Relaxed point defects in PbO4Ba2 (I4/mmm)

Each is one defect in a periodic cell, named by the atoms that it adds and removes. Nearby atoms may have rearranged, and its site needn't be the most stable one. Unless it was free, the lattice is the bulk crystal's, which may come from another functional.

One O vacancy (Ba14O27Pb7, charge +2), loosely relaxed in r2SCAN+rVV10:
48
Lattice="2.1526 6.4577 -6.6199 2.1526 6.4577 6.6199 8.6102 -4.3051 0" pbc="T T T"
O 6.456 4.305 -6.584
Ba 4.393 4.132 -4.714
Ba 8.518 4.478 -4.715
O 6.32 2.047 -4.49
O 6.597 6.565 -4.491
O 8.753 4.238 -2.198
O 4.166 4.385 -2.198
O 8.692 -0.162 -2.135
O 4.223 8.772 -2.137
Ba 2.175 2.197 -1.957
Ba 10.734 6.412 -1.954
Ba 6.473 2.131 -1.926
Ba 6.442 6.479 -1.926
Ba 2.152 6.458 -1.846
O 6.439 -0.008 -0.176
O 6.457 4.305 -0.164
O 6.474 8.616 -0.168
O 8.631 2.133 -0.091
O 4.299 2.162 -0.119
Pb 4.312 4.321 -0.054
Pb 8.601 4.289 -0.053
O 8.613 6.449 -0.112
O 4.283 6.478 -0.084
Pb 4.261 0.017 0
Pb 8.597 -0.036 -0.001
O 2.144 4.342 0.046
O 10.77 4.267 0.047
Pb 4.317 8.646 -0.004
Pb 8.651 8.593 0.001
O 8.636 -2.238 0.333
O 4.277 10.848 0.319
O 2.06 -0.015 0.386
O 10.852 8.623 0.378
Ba 6.494 2.158 1.887
Ba 2.305 2.29 1.919
Ba 10.61 6.319 1.92
Ba 2.153 6.457 1.866
Ba 6.419 6.452 1.887
O 8.497 0.075 2.125
O 4.36 4.27 2.101
O 8.549 4.337 2.101
O 4.415 8.543 2.124
O 10.763 2.168 4.408
O 6.68 2.23 4.494
O 6.225 6.382 4.494
Ba 4.364 4.303 4.674
Ba 8.552 4.303 4.673
Pb 10.761 2.153 6.481

One O vacancy (Ba14O27Pb7, charge +1, atomic moments summing to 0.8 μB), relaxed in r2SCAN+rVV10:
48
Lattice="2.1526 6.4577 -6.6199 2.1526 6.4577 6.6199 8.6102 -4.3051 0" pbc="T T T"
O 6.455 4.305 -6.544
Ba 4.354 4.118 -4.722
Ba 8.554 4.495 -4.724
O 6.236 2.007 -4.467
O 6.678 6.599 -4.468
O 8.747 -0.05 -2.178
O 8.751 4.208 -2.212
O 4.173 4.402 -2.21
O 4.174 8.663 -2.181
Ba 6.482 2.133 -1.939
Ba 2.153 2.179 -1.938
Ba 10.76 2.152 -1.861
Ba 10.759 6.432 -1.935
Ba 6.428 6.478 -1.939
O 6.452 -0.001 -0.199
O 6.456 4.304 -0.166
O 6.461 8.613 -0.196
O 4.303 2.168 -0.143
O 8.631 2.152 -0.057
Pb 4.315 4.314 -0.053
Pb 8.597 4.296 -0.054
O 8.605 6.442 -0.147
O 4.283 6.458 -0.056
Pb 4.287 0.016 0
Pb 8.612 0.002 -0.008
Pb 4.301 8.609 -0.012
Pb 8.625 8.594 0.001
O 10.752 4.251 0.063
O 2.161 4.359 0.063
O 8.648 -2.146 0.244
O 4.264 10.756 0.23
O 2.144 -0.021 0.357
O 10.768 8.628 0.355
Ba 6.493 2.166 1.898
Ba 10.762 2.152 1.911
Ba 2.3 2.28 1.902
Ba 10.614 6.331 1.903
Ba 6.42 6.444 1.896
O 4.357 4.25 2.12
O 8.55 4.363 2.118
O 8.502 0.114 2.154
O 4.41 8.504 2.151
O 10.765 2.164 4.484
O 6.66 2.262 4.469
O 6.257 6.352 4.469
Ba 4.353 4.328 4.692
Ba 8.558 4.281 4.691
Pb 10.76 2.152 6.604

One Ba vacancy (Ba13O28Pb7, charge -2), relaxed in r2SCAN+rVV10:
48
Lattice="2.1526 6.4577 -6.6199 2.1526 6.4577 6.6199 8.6102 -4.3051 0" pbc="T T T"
Ba 8.704 4.203 -4.672
Ba 4.222 4.402 -4.671
O 2.157 6.461 -4.616
O 6.722 2.234 -4.454
O 6.19 6.374 -4.453
O 4.37 3.974 -2.165
O 8.551 4.633 -2.168
O 4.538 8.791 -2.15
O 8.369 -0.165 -2.148
Ba 6.44 2.13 -1.92
Ba 2.174 2.171 -1.937
Ba 10.755 6.433 -1.937
Ba 6.484 6.477 -1.92
O 2.172 0.012 -0.198
O 10.751 8.6 -0.19
Pb 4.285 4.307 -0.057
Pb 8.639 4.3 -0.058
O 8.603 -2.151 -0.027
Pb 4.318 -0.007 0.029
Pb 8.631 0.02 -0.038
O 8.492 2.155 -0.005
O 6.463 4.306 -0.044
O 4.432 6.452 -0.012
Pb 4.291 8.586 -0.038
Pb 8.605 8.615 0.027
O 4.324 10.758 -0.008
O 2.159 4.151 0.075
O 10.763 4.455 0.081
O 6.455 -0.044 0.235
O 4.327 2.136 0.172
O 8.602 6.472 0.168
O 6.465 8.645 0.222
Ba 2.157 6.456 1.795
Ba 2.072 2.058 1.942
Ba 6.478 2.207 1.908
Ba 6.447 6.402 1.908
Ba 10.847 6.548 1.943
O 8.698 0.011 2.134
O 8.521 4.195 2.12
O 4.403 4.415 2.119
O 4.225 8.587 2.135
O 2.152 6.445 4.37
O 6.278 2.075 4.484
O 6.648 6.535 4.485
Ba 4.299 4.264 4.679
Ba 8.621 4.345 4.679
Pb 2.156 6.456 6.506
O 6.459 4.303 6.551

One Pb vacancy (Ba14O28Pb6, charge -4), loosely relaxed in r2SCAN+rVV10:
48
Lattice="2.1526 6.4577 -6.6199 2.1526 6.4577 6.6199 8.6102 -4.3051 0" pbc="T T T"
O 6.464 4.301 -6.616
Ba 8.805 4.104 -4.755
Ba 4.111 4.503 -4.755
O 6.508 2.054 -4.441
O 6.408 6.544 -4.441
O 2.156 6.45 -4.177
O 8.587 0.02 -2.179
O 8.52 4.193 -2.156
O 4.393 4.414 -2.154
O 4.328 8.586 -2.18
Ba 1.921 1.901 -1.856
Ba 6.437 2.146 -1.926
Ba 6.477 6.456 -1.927
Ba 10.998 6.701 -1.855
Ba 2.156 6.452 -1.798
O 8.578 -2.117 -0.002
O 2.199 -0.026 -0.006
Pb 4.292 -0.016 -0.002
O 6.421 0.006 0.005
Pb 8.59 -0.035 -0.002
O 8.551 2.125 -0.005
O 4.338 2.165 -0.005
O 2.162 4.25 -0.004
Pb 4.304 4.287 -0.002
O 6.459 4.3 0.001
Pb 8.614 4.315 -0.004
O 10.756 4.356 -0.005
O 8.574 6.437 -0.006
O 4.367 6.479 -0.003
Pb 4.328 8.637 -0.003
O 6.497 8.601 -0.005
Pb 8.626 8.618 -0.002
O 10.719 8.626 -0.001
O 4.34 10.719 -0.003
Ba 1.923 1.903 1.85
Ba 2.152 6.457 1.793
Ba 6.44 2.148 1.921
Ba 6.48 6.455 1.921
Ba 10.993 6.696 1.85
O 8.531 4.19 2.148
O 4.393 4.408 2.15
O 8.594 0.022 2.174
O 4.327 8.58 2.174
O 2.152 6.455 4.173
O 6.506 2.071 4.436
O 6.419 6.536 4.436
Ba 4.118 4.493 4.75
Ba 8.802 4.104 4.75

One interstitial O atom (Ba14O29Pb7, charge -2), loosely relaxed in r2SCAN+rVV10:
50
Lattice="2.1526 6.4577 -6.6199 2.1526 6.4577 6.6199 8.6102 -4.3051 0" pbc="T T T"
Ba 8.67 4.301 -4.752
Ba 4.346 4.264 -4.731
O 6.365 2.141 -4.531
O 10.823 2.375 -4.495
O 6.455 6.44 -4.504
O 8.684 4.197 -2.154
O 4.179 4.367 -2.21
O 4.251 8.714 -2.159
O 8.614 0.582 -2.075
Ba 6.429 2.129 -1.976
Ba 2.125 2.164 -2.024
Ba 6.467 6.458 -1.969
Ba 10.758 2.2 -1.923
Ba 10.77 6.405 -1.924
O 6.426 4.284 -0.322
O 6.499 8.623 -0.309
O 8.611 -2.156 -0.153
O 2.155 0 -0.062
O 6.464 0.001 -0.054
Pb 4.287 4.307 -0.063
O 8.614 6.442 -0.064
O 4.313 6.467 -0.078
Pb 8.638 8.602 -0.062
Pb 4.309 -0.002 -0.039
Pb 8.621 0.032 -0.011
O 4.358 2.152 0.029
O 2.151 4.209 -0.014
Pb 8.581 4.277 -0.002
Pb 4.344 8.631 -0.005
O 10.773 8.702 -0.031
O 8.563 10.759 0.002
Pb 4.304 12.877 -0.019
O 10.768 4.302 0.06
O 4.253 10.749 0.348
O 8.677 2.159 0.36
Ba 2.098 2.143 1.865
Ba 6.424 2.188 1.892
Ba 6.461 6.458 1.851
Ba 10.683 6.386 2.013
Ba 2.252 6.527 2.013
O 8.554 -0.243 2.129
O 4.425 4.331 2.088
O 8.105 4.393 2.063
O 4.808 8.517 2.063
O 10.765 4.303 3.321
O 6.578 2.07 4.41
O 6.468 6.471 4.434
O 2.16 5.864 4.54
Ba 4.337 4.312 4.645
Ba 8.646 4.293 4.593

One interstitial O atom (Ba14O29Pb7, charge -1, atomic moments summing to 0.8 μB), loosely relaxed in r2SCAN+rVV10:
50
Lattice="2.1526 6.4577 -6.6199 2.1526 6.4577 6.6199 8.6102 -4.3051 0" pbc="T T T"
Ba 4.38 4.28 -4.737
Ba 8.638 4.305 -4.748
O 6.463 2.217 -4.526
O 10.769 2.351 -4.51
O 6.423 6.315 -4.491
O 4.2 4.199 -2.2
O 4.351 8.773 -2.167
O 8.572 0.457 -2.1
O 8.636 4.217 -2.148
Ba 2.244 2.133 -1.941
Ba 6.455 2.158 -1.947
Ba 10.71 2.174 -1.934
Ba 10.759 6.418 -1.931
Ba 6.489 6.475 -1.946
O 8.639 -2.161 -0.226
O 6.433 4.312 -0.22
O 4.299 6.459 -0.214
Pb 4.306 4.307 -0.056
Pb 8.621 8.621 -0.061
O 10.766 8.677 -0.089
O 2.163 -0.031 -0.043
Pb 4.322 -0.004 -0.02
O 6.468 -0.007 -0.018
Pb 8.622 0.021 -0.015
O 2.16 4.25 0.004
Pb 8.592 4.3 0.014
O 10.756 4.318 -0.037
O 8.619 6.466 -0.042
Pb 4.299 8.612 -0.017
O 6.465 8.628 -0.048
O 4.337 2.148 0.147
O 8.667 2.165 0.275
O 4.289 10.733 0.338
Ba 2.089 2.132 1.876
Ba 6.455 2.206 1.887
Ba 6.443 6.458 1.877
Ba 10.691 6.532 1.942
Ba 2.258 6.416 1.959
O 8.576 -0.221 2.122
O 4.402 4.414 2.098
O 8.217 4.415 2.109
O 4.447 8.331 2.106
O 10.958 4.336 3.179
O 6.424 2.065 4.417
O 2.117 5.96 4.516
O 6.508 6.572 4.457
Ba 8.684 4.329 4.617
Ba 4.295 4.286 4.666
O 6.472 4.307 6.481
Pb 2.158 6.421 6.587

One interstitial Ba atom (Ba15O28Pb7, charge +2), loosely relaxed in r2SCAN+rVV10:
50
Lattice="2.1526 6.4577 -6.6199 2.1526 6.4577 6.6199 8.6102 -4.3051 0" pbc="T T T"
Ba 4.267 4.32 -4.696
O 10.69 2.429 -4.591
Ba 8.622 4.381 -4.65
O 6.438 2.188 -4.48
O 6.451 6.455 -4.394
O 8.618 0.271 -2.276
O 4.42 4.279 -2.136
O 8.851 4.253 -2.062
O 4.068 8.669 -2.063
Ba 6.569 2.167 -1.895
Ba 10.749 6.429 -1.946
Ba 2.167 6.493 -1.949
Ba 6.463 6.459 -1.867
Ba 2.725 2.127 -1.842
O 8.609 -2.151 -0.694
Pb 8.612 -0.092 -0.139
O 2.203 4.094 -0.087
O 6.54 4.349 -0.057
O 6.38 8.564 -0.056
O 10.718 8.819 -0.091
O 6.468 -0.103 0.034
O 2.147 0.104 0.029
Pb 4.407 4.305 -0.001
O 4.234 6.451 0.007
O 8.685 6.464 0.012
Pb 8.512 8.611 0.001
Pb 4.308 -0.001 0.116
O 4.526 2.139 0.062
O 8.676 2.086 0.055
Pb 8.675 4.288 0.083
Pb 4.245 8.63 0.08
O 4.248 10.83 0.06
O 8.391 10.774 0.063
O 10.765 4.304 0.572
Ba 2.129 5.878 1.78
Ba 10.791 7.037 1.779
Ba 6.496 2.146 1.92
Ba 6.46 6.458 1.929
O 8.689 -0.282 2.033
Ba 2.149 2.079 1.971
O 4.336 4.272 2.138
O 8.375 4.264 2.224
O 4.545 8.634 2.221
Ba 10.765 4.31 3.269
O 2.147 6.191 4.34
O 6.35 2.182 4.484
O 6.463 6.457 4.552
Ba 4.192 4.289 4.723
Ba 8.045 4.327 4.777
Pb 10.767 2.245 6.476

One interstitial Pb atom (Ba14O28Pb8, charge +4), loosely relaxed in r2SCAN+rVV10:
50
Lattice="2.1526 6.4577 -6.6199 2.1526 6.4577 6.6199 8.6102 -4.3051 0" pbc="T T T"
Ba 8.555 4.292 -4.673
Ba 4.274 4.505 -4.663
O 10.675 2.374 -4.591
O 6.599 2.169 -4.466
O 6.459 6.458 -4.419
O 8.519 -0.048 -2.399
O 8.522 4.338 -2.119
O 4.406 8.569 -2.116
O 4.62 4.284 -2.043
Ba 10.703 6.414 -1.979
Ba 2.217 6.506 -1.979
Ba 2.838 2.185 -1.867
Ba 6.593 2.155 -1.912
Ba 6.459 6.458 -1.871
O 8.608 -2.152 -0.763
O 2.192 4.201 -0.244
O 10.766 4.312 -0.174
O 10.726 8.717 -0.239
Pb 8.622 -0.098 -0.119
O 8.666 2.076 -0.099
O 4.258 10.841 -0.1
O 6.489 -0.169 -0.005
O 2.125 0.173 -0.005
Pb 8.662 4.279 0.013
Pb 4.259 8.636 0.015
Pb 4.308 0 0.098
O 4.563 2.139 0.095
Pb 4.457 4.305 0.075
O 8.567 6.44 0.081
O 4.352 6.474 0.091
Pb 8.463 8.611 0.077
O 8.358 10.776 0.093
O 6.619 4.233 0.503
O 6.303 8.68 0.509
Ba 2.133 6.092 1.664
Ba 10.785 6.82 1.661
Ba 2.213 2.168 1.949
O 8.704 -0.229 2.029
Ba 6.494 1.957 1.957
Ba 6.462 6.458 1.977
O 4.169 4.282 2.153
O 9.065 4.181 2.342
O 3.853 8.731 2.342
Pb 10.764 4.306 3.617
O 2.233 6.51 4.223
O 6.144 2.173 4.582
O 6.46 6.456 4.561
Ba 4.176 4.307 4.707
Ba 7.931 4.275 4.751
Pb 10.755 2.253 6.503

One interstitial Pb atom (Ba14O28Pb8, charge +2), loosely relaxed in r2SCAN+rVV10:
50
Lattice="2.1526 6.4577 -6.6199 2.1526 6.4577 6.6199 8.6102 -4.3051 0" pbc="T T T"
Ba 4.268 4.325 -4.696
O 10.684 2.444 -4.603
Ba 8.598 4.364 -4.636
O 6.443 2.192 -4.477
O 6.458 6.462 -4.391
O 8.6 0.204 -2.308
O 4.432 4.292 -2.13
O 8.875 4.263 -2.052
O 4.047 8.65 -2.052
Ba 10.742 6.438 -1.967
Ba 2.177 6.475 -1.968
Ba 6.564 2.156 -1.895
Ba 6.457 6.462 -1.856
Ba 2.693 2.129 -1.845
O 8.612 -2.153 -0.792
Pb 8.615 -0.108 -0.155
O 2.201 4.102 -0.097
O 10.719 8.809 -0.103
O 6.472 -0.112 0.043
O 2.145 0.11 0.041
O 8.672 2.076 0.011
Pb 4.406 4.303 0.007
O 6.549 4.349 -0.014
O 4.242 6.455 0.02
O 8.68 6.464 0.013
O 6.37 8.567 0
Pb 8.515 8.615 0.004
O 4.25 10.838 0.008
Pb 4.308 0 0.113
O 4.536 2.14 0.067
Pb 8.689 4.283 0.089
Pb 4.23 8.634 0.09
O 8.392 10.778 0.069
O 10.764 4.303 0.64
Ba 2.123 5.925 1.775
Ba 10.796 6.988 1.772
Ba 6.503 2.126 1.925
Ba 6.458 6.456 1.936
O 8.691 -0.298 2.016
Ba 2.171 2.087 1.983
O 4.325 4.267 2.143
O 8.444 4.244 2.243
O 4.466 8.681 2.247
Pb 10.769 4.303 3.28
O 2.16 6.253 4.315
O 6.322 2.179 4.491
O 6.462 6.459 4.551
Ba 4.209 4.303 4.724
Ba 8.075 4.331 4.775
Pb 10.764 2.26 6.467

One interstitial Pb atom (Ba14O28Pb8, charge +3, atomic moments summing to 0.9 μB), loosely relaxed in r2SCAN+rVV10:
50
Lattice="2.1526 6.4577 -6.6199 2.1526 6.4577 6.6199 8.6102 -4.3051 0" pbc="T T T"
O 6.232 4.321 -6.533
Ba 4.26 4.382 -4.686
O 10.701 2.41 -4.603
Ba 8.585 4.342 -4.648
O 6.472 2.186 -4.473
O 6.455 6.458 -4.387
O 8.534 0.059 -2.37
O 4.508 4.29 -2.095
O 8.848 4.295 -2.081
O 4.084 8.618 -2.08
Ba 10.725 6.43 -1.974
Ba 2.198 6.483 -1.977
Ba 6.546 2.15 -1.897
Ba 2.713 2.131 -1.817
Ba 6.458 6.459 -1.841
O 8.61 -2.152 -0.788
O 10.727 8.786 -0.151
Pb 8.608 -0.117 -0.15
O 8.674 2.062 -0.088
O 2.193 4.126 -0.147
O 4.248 10.854 -0.089
O 6.474 -0.112 0.035
O 2.141 0.114 0.031
Pb 4.421 4.302 0.031
O 4.276 6.464 0.047
O 8.645 6.452 0.044
Pb 8.499 8.614 0.031
Pb 4.308 0 0.119
O 4.536 2.139 0.092
O 6.584 4.317 0.144
Pb 8.698 4.275 0.052
Pb 4.224 8.641 0.053
O 6.337 8.599 0.162
O 10.765 4.305 0.548
Ba 2.106 5.952 1.717
Ba 10.815 6.963 1.714
Ba 6.508 2.078 1.935
Ba 6.46 6.454 1.943
O 8.678 -0.266 2.018
Ba 2.183 2.115 1.971
O 4.301 4.273 2.149
O 8.641 4.134 2.293
O 4.269 8.782 2.292
Pb 10.765 4.306 3.323
O 2.225 6.401 4.252
O 6.25 2.17 4.526
O 6.463 6.462 4.556
Ba 4.219 4.307 4.725
Ba 8.054 4.33 4.804
Pb 10.77 2.272 6.47

O in place of one Ba atom (Ba13O29Pb7, charge +2), loosely relaxed in r2SCAN+rVV10:
49
Lattice="2.1526 6.4577 -6.6199 2.1526 6.4577 6.6199 8.6102 -4.3051 0" pbc="T T T"
Ba 4.37 4.227 -4.836
Ba 8.538 4.399 -4.687
O 6.397 2.226 -4.466
O 6.47 6.599 -4.547
O 2.51 6.169 -3.699
O 2.579 5.403 -2.573
O 3.901 5.022 -2.286
O 8.546 4.62 -2.164
O 8.478 -0.356 -2.082
O 4.364 8.896 -2.083
Ba 2.063 2.142 -1.955
Ba 6.595 2.046 -1.93
Ba 10.72 6.405 -1.93
Ba 6.489 6.588 -1.926
O 4.331 2.238 -0.405
O 6.336 4.329 -0.38
Pb 8.605 4.3 -0.088
O 6.455 8.636 -0.075
O 4.298 -2.134 0.007
O 6.454 -0.022 -0.016
Pb 8.639 -0.017 -0.01
Pb 4.3 0.056 -0.05
O 8.515 2.152 -0.047
Pb 4.258 8.597 -0.02
Pb 8.637 8.613 0.016
O 2.112 0.018 0.073
O 2.177 4.133 0.102
Pb 4.278 4.318 0.116
O 8.601 6.483 0.109
O 10.755 4.458 0.182
O 4.391 6.437 0.195
O 10.825 8.625 0.21
O 4.323 10.889 0.151
O 8.609 -2.257 0.358
Ba 10.659 2.172 1.754
Ba 6.485 2.148 1.908
Ba 6.505 6.478 1.913
Ba 2.191 2.125 2.01
O 8.414 4.255 2.047
Ba 10.777 6.462 1.963
O 8.608 0.076 2.11
O 4.43 8.695 2.11
O 4.417 4.061 2.201
O 10.748 2.298 4.317
O 6.565 2.129 4.507
O 6.423 6.391 4.463
Ba 4.335 4.317 4.691
Ba 8.525 4.297 4.654
Pb 10.752 2.185 6.4

O in place of one Ba atom (Ba13O29Pb7, charge -2), loosely relaxed in r2SCAN+rVV10:
49
Lattice="2.1526 6.4577 -6.6199 2.1526 6.4577 6.6199 8.6102 -4.3051 0" pbc="T T T"
Ba 8.568 4.374 -4.655
Ba 4.359 4.265 -4.626
O 10.481 2.458 -4.525
O 6.655 2.304 -4.445
O 6.387 6.257 -4.417
O 2.484 5.78 -3.626
O 8.4 -0.241 -2.113
O 4.406 3.859 -2.08
O 8.561 4.649 -2.105
O 4.447 8.939 -2.1
Ba 6.48 2.137 -1.873
Ba 2.184 2.208 -1.917
Ba 10.736 6.408 -1.905
Ba 6.469 6.475 -1.867
O 10.763 8.593 -0.211
O 4.385 6.459 -0.065
O 8.543 -2.167 0.049
Pb 8.642 0.027 -0.023
O 8.555 2.163 -0.018
Pb 4.279 4.3 -0.006
O 6.464 4.299 -0.014
Pb 8.647 4.318 0.006
Pb 4.284 8.609 -0.009
Pb 8.617 8.611 0.027
O 2.129 0.028 0.05
Pb 4.295 0.026 0.058
O 6.444 0.034 0.088
O 6.466 8.614 0.123
O 2.146 4.121 0.166
O 10.774 4.512 0.166
O 8.589 6.487 0.236
O 4.375 10.827 0.151
O 4.277 2.137 0.352
Ba 2.181 6.463 1.79
Ba 6.508 2.186 1.928
Ba 6.403 6.438 1.926
Ba 1.999 2.03 2.021
Ba 10.939 6.64 2.034
O 4.309 8.502 2.149
O 8.588 0.032 2.15
O 8.513 4.164 2.167
O 4.392 4.497 2.159
O 2.252 6.451 4.358
O 6.305 2.046 4.49
O 6.488 6.615 4.519
Ba 4.297 4.312 4.713
Ba 8.608 4.357 4.705
Pb 10.757 2.167 6.474
O 6.466 4.318 6.484

O in place of one Ba atom (Ba13O29Pb7, charge +1, atomic moments summing to 0.9 μB), loosely relaxed in r2SCAN+rVV10:
49
Lattice="2.1526 6.4577 -6.6199 2.1526 6.4577 6.6199 8.6102 -4.3051 0" pbc="T T T"
Ba 4.369 4.231 -4.846
Ba 8.533 4.407 -4.688
O 6.388 2.236 -4.457
O 6.457 6.608 -4.538
O 2.524 6.193 -3.68
O 2.604 5.431 -2.562
O 3.919 5.003 -2.306
O 8.554 4.629 -2.173
O 8.479 -0.385 -2.094
O 4.37 8.884 -2.085
Ba 2.067 2.146 -1.961
Ba 6.584 2.048 -1.927
Ba 10.726 6.393 -1.934
Ba 6.483 6.583 -1.922
O 4.33 2.241 -0.391
O 6.335 4.336 -0.372
Pb 4.299 0.057 -0.05
O 8.519 2.148 -0.071
Pb 8.605 4.299 -0.097
O 6.464 8.63 -0.075
O 4.298 -2.133 0.001
O 6.451 -0.02 -0.011
Pb 8.638 -0.019 -0.023
Pb 4.262 8.594 -0.014
Pb 8.639 8.611 0.014
O 2.106 0.014 0.07
O 2.18 4.133 0.09
Pb 4.279 4.326 0.123
O 8.615 6.481 0.115
O 10.752 4.447 0.184
O 4.371 6.442 0.222
O 10.825 8.628 0.225
O 4.316 10.891 0.154
O 8.609 -2.263 0.363
Ba 10.646 2.17 1.748
Ba 6.495 2.148 1.908
Ba 6.505 6.481 1.907
Ba 2.197 2.125 2.01
O 8.41 4.254 2.047
Ba 10.774 6.447 1.964
O 8.598 0.084 2.108
O 4.432 8.739 2.12
O 4.411 4.051 2.21
O 10.746 2.297 4.314
O 6.582 2.115 4.498
O 6.417 6.383 4.454
Ba 8.514 4.293 4.65
Ba 4.334 4.308 4.696
Pb 10.747 2.181 6.4

O in place of one Ba atom (Ba13O29Pb7, charge -1, atomic moments summing to 0.8 μB), loosely relaxed in r2SCAN+rVV10:
49
Lattice="2.1526 6.4577 -6.6199 2.1526 6.4577 6.6199 8.6102 -4.3051 0" pbc="T T T"
Ba 8.559 4.373 -4.662
Ba 4.365 4.249 -4.65
O 6.567 2.266 -4.448
O 6.428 6.345 -4.432
O 10.604 2.453 -4.235
O 2.364 5.815 -3.341
O 8.466 -0.348 -2.12
O 4.437 3.952 -2.127
O 8.52 4.634 -2.135
O 4.444 8.993 -2.106
Ba 6.451 2.141 -1.882
Ba 2.184 2.209 -1.938
Ba 10.721 6.415 -1.932
Ba 6.481 6.484 -1.879
O 4.41 6.472 -0.051
Pb 4.295 0.016 0.038
O 6.45 -0.015 0.019
Pb 8.635 0.012 -0.042
O 8.515 2.151 -0.045
Pb 4.284 4.328 -0.048
O 6.463 4.31 0.009
Pb 8.639 4.297 -0.04
Pb 4.283 8.617 -0.032
Pb 8.613 8.612 0.021
O 10.793 8.6 -0.036
O 2.148 4.153 0.104
O 10.771 4.488 0.104
O 6.462 8.644 0.073
O 8.585 -2.229 0.186
O 2.106 0.018 0.157
O 4.313 2.138 0.193
O 8.59 6.486 0.171
O 4.331 10.862 0.251
Ba 2.163 6.47 1.757
Ba 6.493 2.18 1.913
Ba 6.415 6.435 1.917
Ba 2.147 2.18 1.987
Ba 10.78 6.487 1.983
O 8.585 0.048 2.119
O 8.582 4.216 2.135
O 4.339 4.405 2.13
O 4.312 8.538 2.122
O 2.23 6.453 4.342
O 6.427 2.101 4.488
O 6.404 6.529 4.505
Ba 4.323 4.333 4.695
Ba 8.597 4.305 4.695
O 6.458 4.314 6.546
Pb 2.154 6.462 6.452

O in place of one Pb atom (Ba14O29Pb6, charge +2), loosely relaxed in r2SCAN+rVV10:
49
Lattice="2.1526 6.4577 -6.6199 2.1526 6.4577 6.6199 8.6102 -4.3051 0" pbc="T T T"
Ba 8.78 4.127 -4.756
Ba 4.137 4.525 -4.73
O 6.797 2.109 -4.562
O 6.399 6.48 -4.475
O 2.265 6.557 -4.287
O 8.604 -0.002 -2.146
O 4.231 4.334 -2.124
O 8.607 4.287 -2.13
O 4.339 8.698 -2.082
Ba 6.427 2.175 -1.952
Ba 10.611 6.295 -1.979
Ba 2.144 2.147 -1.855
Ba 6.439 6.419 -1.937
Ba 10.74 2.097 -1.844
O 11.138 8.483 -0.218
O 4.191 11.069 -0.159
O 2.225 -0.055 -0.087
O 6.442 4.299 -0.064
O 4.52 -2.203 -0.037
O 8.621 -2.095 -0.043
Pb 4.31 -0.019 0.002
O 6.42 0.043 -0.009
Pb 8.586 -0.011 0.001
O 8.578 2.124 0.024
O 4.29 2.157 -0.01
Pb 4.293 4.288 0.024
Pb 8.583 4.29 0.01
O 10.746 4.267 0.035
O 8.589 6.462 0.015
Pb 4.288 8.573 0.011
Pb 8.539 8.612 -0.001
O 2.141 4.353 0.061
O 4.324 6.47 0.067
O 6.432 8.756 0.123
Ba 2.041 2.014 1.855
Ba 6.416 2.139 1.925
Ba 10.687 2.087 1.909
Ba 6.463 6.396 1.912
Ba 10.808 6.495 1.91
O 8.599 0.058 2.141
O 8.581 4.26 2.14
O 4.253 8.849 2.099
O 4.38 4.393 2.162
O 6.46 2.093 4.518
O 6.466 6.468 4.457
O 10.513 1.874 4.626
Ba 4.317 4.3 4.72
Ba 8.656 4.341 4.712
O 10.385 1.783 6.056

O in place of one Pb atom (Ba14O29Pb6, charge -2), loosely relaxed in r2SCAN+rVV10:
49
Lattice="2.1526 6.4577 -6.6199 2.1526 6.4577 6.6199 8.6102 -4.3051 0" pbc="T T T"
O 6.327 4.343 -6.39
O 2.77 6.671 -5.747
Ba 8.729 4.386 -4.798
Ba 4.198 4.052 -4.686
O 2.627 6.293 -4.36
O 8.72 0.312 -2.27
O 8.509 4.087 -2.219
O 4.484 4.363 -2.162
O 4.272 8.539 -2.232
Ba 6.493 2.199 -1.962
Ba 6.419 6.436 -1.964
Ba 1.895 1.897 -1.882
Ba 10.766 2.179 -1.887
Ba 10.987 6.738 -1.851
O 6.404 0.006 -0.308
O 8.62 6.449 -0.264
O 6.488 8.545 -0.188
O 8.571 -1.96 -0.105
Pb 8.589 0.079 -0.093
O 4.137 2.115 -0.115
Pb 8.609 4.343 -0.052
O 10.74 4.263 -0.094
O 2.166 4.378 -0.088
Pb 4.314 -0.013 0.015
Pb 4.296 4.269 -0.038
O 4.352 6.443 -0.021
Pb 4.305 8.576 -0.044
Pb 8.606 8.621 -0.006
O 4.281 10.628 0.043
O 8.532 2.184 0.115
O 6.45 4.289 0.087
O 10.669 8.678 0.233
O 1.943 -0.193 0.327
Ba 2.165 6.474 1.783
Ba 10.812 6.503 1.81
Ba 6.438 2.163 1.937
Ba 2.068 2.261 1.856
Ba 6.441 6.415 1.952
O 8.548 0 2.135
O 4.575 0.131 2.126
O 4.24 4.202 2.119
O 8.672 4.477 2.117
O 8.325 8.388 2.165
O 4.358 8.483 2.165
O 10.741 2.153 4.207
O 6.673 2.304 4.445
O 5.992 6.365 4.559
Ba 8.797 4.054 4.729
Ba 4.06 4.44 4.762

O in place of one Pb atom (Ba14O29Pb6, charge -4), loosely relaxed in r2SCAN+rVV10:
49
Lattice="2.1526 6.4577 -6.6199 2.1526 6.4577 6.6199 8.6102 -4.3051 0" pbc="T T T"
Ba 4.369 4.24 -4.809
Ba 8.552 4.373 -4.813
O 6.481 2.448 -4.539
O 6.429 6.135 -4.541
O 10.23 2.662 -4.162
O 2.688 5.952 -4.17
O 8.651 0.03 -2.253
O 8.584 8.194 -2.251
O 4.308 8.616 -2.259
O 4.336 0.451 -2.249
O 4.33 4.057 -2.136
O 8.54 4.482 -2.148
Ba 6.442 2.189 -1.995
Ba 6.496 6.432 -1.998
Ba 2.051 2.049 -1.933
Ba 10.92 6.603 -1.933
Ba 10.754 2.141 -1.767
O 4.368 6.442 -0.198
O 8.583 -2.066 -0.059
O 2.217 -0.004 -0.129
Pb 4.282 -0.002 -0.119
Pb 8.59 -0.001 -0.068
O 6.407 0.064 -0.078
O 8.564 2.156 -0.138
O 6.458 4.304 -0.074
O 6.51 8.541 -0.052
Pb 4.33 8.598 -0.074
Pb 8.634 8.622 -0.116
O 10.698 8.634 -0.104
Pb 4.307 4.243 0.008
O 2.163 4.269 0.004
O 10.757 4.34 -0.036
Pb 8.615 4.362 -0.005
O 4.353 10.661 -0.011
O 8.643 6.466 0.305
O 4.281 2.143 0.363
Ba 1.835 1.832 1.776
Ba 2.164 6.462 1.75
Ba 11.071 6.783 1.774
Ba 6.528 2.145 1.888
Ba 6.414 6.463 1.892
O 8.523 0.104 2.1
O 8.512 4.075 2.122
O 4.418 4.578 2.128
O 4.343 8.433 2.101
O 10.696 2.093 4.127
Ba 8.919 4.053 4.698
Ba 3.986 4.546 4.697
O 6.453 4.309 6.106
